Relaxed point defects in Ba2ZrS2Se2 (I4/mmm)

Each is one defect in a periodic cell, named by the atoms that it adds and removes. Nearby atoms may have rearranged, and its site needn't be the most stable one. Unless it was free, the lattice is the bulk crystal's, which may come from another functional.

Zr in place of one Se atom (Ba16S16Se15Zr9, charge +4, atomic moments summing to 1.3 μB), loosely relaxed in r2SCAN:
56
Lattice="-9.9871 0 0 0 -9.9871 0 -4.9935 -4.9935 16.4713" pbc="T T T"
Zr -5.001 -9.988 0.166
Zr -9.983 -4.994 0.165
S -7.704 -9.987 0.492
S -2.272 -9.993 0.508
S -9.976 -7.711 0.5
S -9.982 -2.28 0.497
Zr -9.977 -9.994 2.128
Ba -7.251 -7.256 2.343
Ba -2.727 -7.257 2.331
Ba -7.248 -2.738 2.33
Ba -2.725 -2.732 2.341
Se -4.995 -9.985 2.743
Se -9.988 -4.993 2.742
Se -4.99 -4.994 2.703
Se -7.625 -2.362 5.447
Se -7.624 -7.62 5.453
Se -2.367 -7.62 5.451
Se -2.367 -2.363 5.454
Ba -4.992 -9.984 5.976
Ba -9.988 -4.992 5.975
Ba -4.99 -4.995 5.962
Ba -9.991 -9.984 6.236
S -4.996 -7.491 8.093
S -7.493 -4.992 8.09
S -2.495 -4.991 8.094
S -4.995 -2.493 8.091
Zr -7.498 -12.476 8.213
Zr -2.492 -12.475 8.217
Zr -7.499 -7.495 8.217
Zr -2.492 -7.494 8.217
S -7.471 -9.986 8.286
S -2.518 -9.984 8.29
S -9.99 -7.469 8.29
S -9.988 -2.515 8.287
Ba -4.994 -4.991 10.216
Ba -9.99 -9.986 10.476
Ba -4.996 -9.983 10.526
Ba -9.989 -4.991 10.527
Se -12.536 -12.531 10.918
Se -7.445 -12.528 10.915
Se -12.539 -7.436 10.919
Se -7.443 -7.438 10.916
Se -5.007 -4.992 13.381
Se -9.986 -9.989 13.707
Se -4.989 -9.988 13.94
Se -9.986 -4.996 13.941
Ba -12.377 -12.378 14.084
Ba -7.606 -12.369 14.076
Ba -12.37 -7.605 14.081
Ba -7.597 -7.598 14.083
Zr -4.997 -4.993 15.806
S -9.982 -12.491 16.441
S -12.486 -9.991 16.441
Zr -9.983 -9.988 16.361
S -7.481 -9.989 16.44
S -9.98 -7.486 16.441

Zr in place of one Se atom (Ba16S16Se15Zr9, charge +6), loosely relaxed in r2SCAN:
56
Lattice="-9.9871 0 0 0 -9.9871 0 -4.9935 -4.9935 16.4713" pbc="T T T"
S -4.769 -7.517 0.037
S -4.778 -2.482 0.028
S -7.416 -9.986 0.131
Zr -4.87 -9.987 0.057
S -9.911 -7.535 0.072
S -9.912 -2.453 0.084
S -2.228 -9.993 1.159
Ba -2.353 -6.931 2.065
Ba -2.363 -3.062 2.078
Ba -7.317 -7.285 2.291
Ba -7.313 -2.716 2.282
Se -9.815 -4.994 2.625
Se -4.915 -5.002 2.638
Se -5.387 -9.997 2.912
Zr -2.975 -9.987 3.585
Se -2.513 -8.03 5.085
Se -2.507 -1.952 5.087
Se -7.538 -7.527 5.508
Se -7.537 -2.459 5.506
Ba -9.822 -4.993 5.927
Ba -5.16 -4.991 5.919
Ba -9.867 -9.987 6.152
Ba -5.275 -9.983 6.236
S -2.516 -4.99 7.779
S -10.039 -7.453 8.143
S -10.039 -2.524 8.147
S -4.984 -2.534 8.148
Zr -7.516 -7.47 8.238
S -4.984 -7.452 8.151
S -7.512 -4.992 8.22
Zr -7.519 -2.513 8.233
S -7.543 -9.985 8.343
S -2.518 -9.984 8.264
Zr -12.497 -7.455 8.449
Zr -12.498 -12.512 8.452
Ba -5.081 -4.985 10.43
Ba -9.966 -9.987 10.477
Ba -5.043 -9.982 10.487
Ba -9.878 -5 10.517
Se -7.499 -12.499 10.896
Se -7.487 -7.474 10.899
Se -12.482 -12.67 10.971
Se -12.488 -7.302 10.969
Se -9.987 -9.986 13.688
Se -4.78 -9.995 13.696
Se -5.107 -4.993 13.764
Se -9.702 -5.005 13.945
Ba -7.436 -12.392 14.037
Ba -7.407 -7.583 14.037
Ba -12.338 -12.481 14.203
Ba -12.336 -7.501 14.199
S -7.359 -9.987 16.156
Zr -14.858 -4.996 16.241
Zr -14.818 -9.99 16.287
Zr -9.887 -9.987 16.299
S -12.354 -9.996 16.405

Zr in place of one Se atom (Ba16S16Se15Zr9, charge +3, atomic moments summing to 0.7 μB), loosely relaxed in r2SCAN:
56
Lattice="-9.9871 0 0 0 -9.9871 0 -4.9935 -4.9935 16.4713" pbc="T T T"
Zr -4.997 -9.988 0.17
Zr -9.985 -4.995 0.169
S -7.696 -9.983 0.492
S -2.283 -9.993 0.504
S -9.977 -7.7 0.501
S -9.987 -2.288 0.493
Zr -9.981 -9.989 2.076
Ba -7.269 -7.273 2.343
Ba -2.71 -7.275 2.331
Ba -7.269 -2.717 2.33
Ba -2.71 -2.714 2.341
Se -4.992 -4.993 2.707
Se -4.996 -9.984 2.757
Se -9.988 -4.988 2.756
Se -7.578 -7.575 5.472
Se -2.41 -7.577 5.471
Se -7.575 -2.413 5.47
Se -2.411 -2.408 5.472
Ba -4.992 -9.985 5.985
Ba -9.987 -4.992 5.985
Ba -4.994 -4.993 5.962
Ba -9.989 -9.985 6.116
S -4.996 -7.497 8.127
S -7.501 -4.994 8.129
S -2.489 -4.992 8.126
S -4.994 -2.486 8.128
Zr -7.499 -12.475 8.212
Zr -2.49 -12.474 8.216
Zr -7.5 -7.498 8.216
Zr -2.491 -7.496 8.213
S -7.48 -9.987 8.259
S -2.508 -9.985 8.264
S -9.989 -7.479 8.263
S -9.988 -2.507 8.259
Ba -4.992 -4.992 10.212
Ba -9.99 -9.986 10.464
Ba -4.996 -9.985 10.53
Ba -9.988 -4.992 10.531
Se -12.514 -12.512 10.925
Se -7.464 -12.509 10.923
Se -12.519 -7.455 10.925
Se -7.462 -7.461 10.924
Se -5.001 -4.994 13.321
Se -9.985 -9.989 13.714
Se -4.99 -9.99 13.931
Se -9.984 -4.995 13.932
Ba -12.396 -12.399 14.105
Ba -7.588 -12.388 14.094
Ba -12.389 -7.586 14.099
Ba -7.576 -7.578 14.104
Zr -4.996 -4.992 15.779
S -9.983 -12.489 16.444
S -12.486 -9.99 16.444
Zr -9.984 -9.988 16.368
S -7.483 -9.988 16.443
S -9.982 -7.486 16.444

Zr in place of one Se atom (Ba16S16Se15Zr9, charge +5, atomic moments summing to 0.6 μB), relaxed in r2SCAN:
56
Lattice="-9.9871 0 0 0 -9.9871 0 -4.9935 -4.9935 16.4713" pbc="T T T"
S -4.773 -7.516 0.026
S -4.783 -2.48 0.029
S -7.41 -9.986 0.128
Zr -4.88 -9.989 0.053
S -9.89 -7.534 0.075
S -9.901 -2.456 0.063
S -2.209 -9.988 1.183
Ba -2.338 -6.922 2.024
Ba -2.347 -3.067 2.035
Ba -7.314 -7.274 2.243
Ba -7.306 -2.718 2.231
Se -9.804 -4.988 2.645
Se -4.902 -5 2.655
Se -5.39 -9.991 2.926
Zr -2.977 -9.986 3.573
Se -2.499 -8.022 5.077
Se -2.502 -1.963 5.081
Se -7.549 -7.533 5.513
Se -7.547 -2.456 5.511
Ba -9.847 -4.994 5.902
Ba -5.162 -4.992 5.893
Ba -9.882 -9.989 6.142
Ba -5.272 -9.984 6.234
S -2.531 -4.991 7.787
S -10.051 -7.454 8.148
S -4.993 -2.536 8.15
Zr -7.526 -7.471 8.237
S -4.992 -7.45 8.153
S -7.525 -4.994 8.216
S -10.052 -2.527 8.152
Zr -7.53 -2.515 8.233
S -7.554 -9.986 8.337
S -2.53 -9.985 8.276
Zr -12.508 -12.516 8.466
Zr -12.505 -7.455 8.465
Ba -9.967 -9.99 10.498
Ba -5.058 -9.985 10.508
Ba -5.101 -4.986 10.457
Ba -9.876 -5.001 10.557
Se -7.504 -12.499 10.893
Se -7.494 -7.476 10.897
Se -12.493 -12.675 10.975
Se -12.498 -7.298 10.975
Se -9.969 -9.987 13.675
Se -4.767 -9.997 13.681
Se -5.092 -4.989 13.751
Se -9.701 -5.007 13.923
Ba -7.421 -12.397 14.067
Ba -7.404 -7.578 14.071
Ba -12.33 -12.482 14.25
Ba -12.327 -7.499 14.244
S -7.348 -9.987 16.141
Zr -14.844 -4.997 16.24
Zr -14.802 -9.983 16.287
Zr -9.878 -9.997 16.299
S -12.343 -9.99 16.391

Zr in place of one Ba atom (Ba15S16Se16Zr9, charge +2), relaxed in r2SCAN:
56
Lattice="-9.9871 0 0 0 -9.9871 0 -4.9935 -4.9935 16.4713" pbc="T T T"
Zr -5.043 -9.961 0.029
S -2.505 -9.966 0.008
S -5.036 -7.467 0.008
S -0.027 -7.486 0.011
S -7.516 -4.971 0.043
S -2.524 -4.955 0.01
Zr -0.031 -4.949 0.034
S -5.022 -2.475 0.046
S -7.572 -9.964 0.121
Zr -5.025 -4.966 0.051
S -10.015 -2.419 0.117
Ba -2.519 -7.472 2.208
Ba -7.597 -7.52 2.324
Ba -7.522 -2.47 2.332
Ba -2.471 -2.395 2.322
Se -5.012 -9.954 2.718
Se -10.021 -4.977 2.721
Se -4.992 -5.003 2.76
Se -10.188 -9.798 3.214
Se -2.402 -7.568 5.434
Se -7.356 -2.628 5.545
Se -1.944 -1.962 5.549
Se -8.042 -8.05 5.553
Zr -10.597 -9.369 5.762
Ba -5.04 -10.114 5.926
Ba -9.863 -4.943 5.933
Ba -4.971 -4.998 5.965
S -4.982 -7.598 7.985
S -12.403 -4.999 8.001
S -12.223 -9.94 8.071
S -10.025 -7.666 8.105
S -7.384 -5.136 8.12
S -4.846 -2.559 8.129
Zr -12.362 -12.45 8.238
Zr -7.52 -7.607 8.238
Zr -7.437 -2.548 8.192
S -7.342 -10.099 8.357
Zr -12.508 -7.464 8.362
S -9.871 -2.677 8.361
Ba -4.998 -4.978 10.402
Ba -9.88 -10.09 10.508
Ba -4.995 -10.075 10.557
Ba -9.896 -5.009 10.554
Se -7.33 -12.647 10.946
Se -12.441 -12.426 10.898
Se -7.525 -7.532 10.9
Se -12.561 -7.43 10.923
Se -4.974 -5.012 13.659
Se -10.009 -9.965 13.759
Se -5.002 -9.916 13.795
Se -10.065 -4.994 13.793
Ba -12.452 -12.4 14.195
Ba -7.565 -12.415 14.18
Ba -7.576 -7.526 14.198
Ba -12.452 -7.529 14.252
Zr -5.032 -4.958 16.178

Zr in place of one Ba atom (Ba15S16Se16Zr9, charge +3, atomic moments summing to 0.6 μB), relaxed in r2SCAN:
56
Lattice="-9.9871 0 0 0 -9.9871 0 -4.9935 -4.9935 16.4713" pbc="T T T"
S -7.502 -5.002 0.037
Zr -5.007 -4.999 0.013
Zr -0.018 -4.99 0.03
S -5.015 -2.506 0.022
Zr -5.032 -0.002 0.009
S -2.482 -0.014 0.033
S -7.571 -9.987 0.141
S -9.993 -7.546 0.113
S -10.008 -2.451 0.092
Ba -2.517 -7.524 2.217
Ba -2.539 -2.505 2.237
Ba -7.487 -7.471 2.293
Ba -7.51 -2.51 2.308
Se -5.005 -9.965 2.698
Se -10.028 -4.987 2.711
Se -4.967 -5.036 2.745
Se -10.216 -10.094 3.499
Se -1.881 -1.72 5.43
Se -8.111 -7.956 5.525
Se -2.392 -7.532 5.466
Se -7.333 -2.643 5.521
Ba -5.052 -10.077 5.881
Ba -9.868 -4.919 5.915
Zr -10.605 -9.269 6.006
Ba -5.009 -5.005 5.951
S -4.998 -7.594 7.976
S -2.456 -4.946 7.97
S -12.199 -9.909 8.133
S -7.391 -5.109 8.122
Zr -7.435 -2.529 8.143
S -4.833 -2.488 8.083
S -10.048 -7.593 8.179
Zr -7.534 -7.583 8.225
Zr -12.358 -12.42 8.344
S -7.4 -10.072 8.283
S -9.887 -2.656 8.316
Zr -2.559 -7.4 8.404
Ba -5.043 -4.95 10.385
Ba -9.837 -10.079 10.524
Ba -5.054 -10.042 10.553
Ba -9.861 -4.997 10.552
Se -7.349 -12.601 10.908
Se -12.455 -12.435 10.912
Se -7.504 -7.526 10.885
Se -12.614 -7.378 10.941
Se -4.969 -4.994 13.612
Se -10.009 -9.989 13.746
Se -4.986 -9.992 13.799
Se -10.047 -5.012 13.788
Ba -12.45 -12.426 14.226
Ba -7.546 -12.438 14.171
Ba -7.56 -7.553 14.183
Ba -12.45 -7.556 14.252
Zr -5.022 -4.996 16.111
S -10.006 -12.489 16.462
S -7.506 -9.997 16.46

One Zr vacancy (Ba32S32Se32Zr15, charge -4), relaxed in r2SCAN:
111
Lattice="-9.9871 -9.9871 0 9.9871 -9.9871 0 0 0 16.4713" pbc="T T T"
S -0.001 -17.5 0.001
Zr -0.001 -15.111 0
S -2.5 -14.978 0
S 2.498 -14.978 0.001
S -4.983 -12.488 0
S -0.001 -12.49 -0.001
S 4.981 -12.488 0
S -7.514 -9.989 0
Zr -5.126 -9.99 -0.001
S -2.5 -9.989 0
Zr -0.001 -9.989 -0.001
S 2.498 -9.989 -0.001
Zr 5.123 -9.99 0
S 7.512 -9.989 0.001
S -4.983 -7.49 0.001
S -0.001 -7.489 -0.001
S 4.981 -7.491 0
Zr -4.995 -4.996 -0.001
S -2.5 -5 0
S 2.498 -5 0
Zr 4.992 -4.996 -0.001
Zr -0.001 -4.868 -0.001
S -0.001 -2.478 0.001
Ba -2.499 -12.487 2.228
Ba 2.497 -12.487 2.228
Ba -7.651 -7.651 2.226
Ba 7.648 -7.651 2.227
Ba -2.499 -7.491 2.228
Ba 2.497 -7.491 2.228
Ba -2.339 -2.341 2.227
Ba 2.336 -2.34 2.226
Se -0.001 -14.958 2.738
Se -4.971 -9.989 2.738
Se 0 -9.989 2.747
Se 4.97 -9.989 2.738
Se -4.992 -4.994 2.713
Se 0 -5.02 2.738
Se 4.994 -4.996 2.713
Se 0.001 -0.002 2.966
Se -2.493 -12.48 5.52
Se 2.49 -12.48 5.52
Se -7.461 -7.46 5.539
Se -2.493 -7.497 5.52
Se 2.49 -7.497 5.52
Se 7.458 -7.461 5.539
Se -2.529 -2.529 5.539
Se 2.526 -2.53 5.539
Ba -0.001 -14.983 5.927
Ba -4.996 -9.988 5.927
Ba -0.001 -9.988 5.932
Ba 4.994 -9.989 5.928
Ba -4.994 -4.995 5.91
Ba -0.001 -4.994 5.927
Ba 4.993 -4.995 5.91
Ba -0.002 -0.002 6.009
S -0.001 -17.452 8.235
S -2.501 -14.973 8.235
S 2.499 -14.974 8.236
S -4.986 -12.488 8.235
Zr -2.5 -12.488 8.235
S -0.001 -12.484 8.235
Zr 2.498 -12.488 8.235
S 4.984 -12.488 8.236
S -7.462 -9.989 8.234
S -2.496 -9.989 8.235
S 2.495 -9.989 8.235
S 7.461 -9.988 8.235
Zr -7.484 -7.485 8.235
S -4.986 -7.488 8.236
Zr -2.5 -7.49 8.235
S -0.001 -7.493 8.235
Zr 2.498 -7.49 8.235
S 4.984 -7.488 8.235
Zr 7.483 -7.485 8.235
S -2.501 -5.004 8.235
S 2.499 -5.004 8.235
Zr -2.504 -2.505 8.235
S -0.001 -2.526 8.234
Zr 2.503 -2.505 8.234
Ba 0 -14.984 10.543
Ba -4.996 -9.989 10.542
Ba 0 -9.988 10.538
Ba 4.995 -9.989 10.543
Ba 0 -4.994 10.543
Ba 0 -0.002 10.46
Ba -4.994 -4.995 10.561
Ba 4.993 -4.995 10.561
Se -7.459 -7.46 10.931
Se 7.458 -7.459 10.931
Se -2.529 -2.531 10.931
Se 2.528 -2.53 10.931
Se -2.491 -12.48 10.951
Se 2.491 -12.479 10.951
Se -2.491 -7.497 10.95
Se 2.491 -7.498 10.95
Se -0.002 -0.002 13.507
Se -0.001 -14.957 13.733
Se -4.971 -9.989 13.732
Se -0.002 -9.989 13.723
Se 4.969 -9.989 13.732
Se -0.002 -5.021 13.732
Se -4.996 -4.996 13.757
Se 4.991 -4.995 13.757
Ba -2.499 -12.488 14.243
Ba 2.497 -12.488 14.243
Ba 7.648 -7.651 14.245
Ba -7.649 -7.65 14.245
Ba -2.499 -7.491 14.243
Ba 2.497 -7.491 14.243
Ba -2.339 -2.34 14.245
Ba 2.337 -2.341 14.245
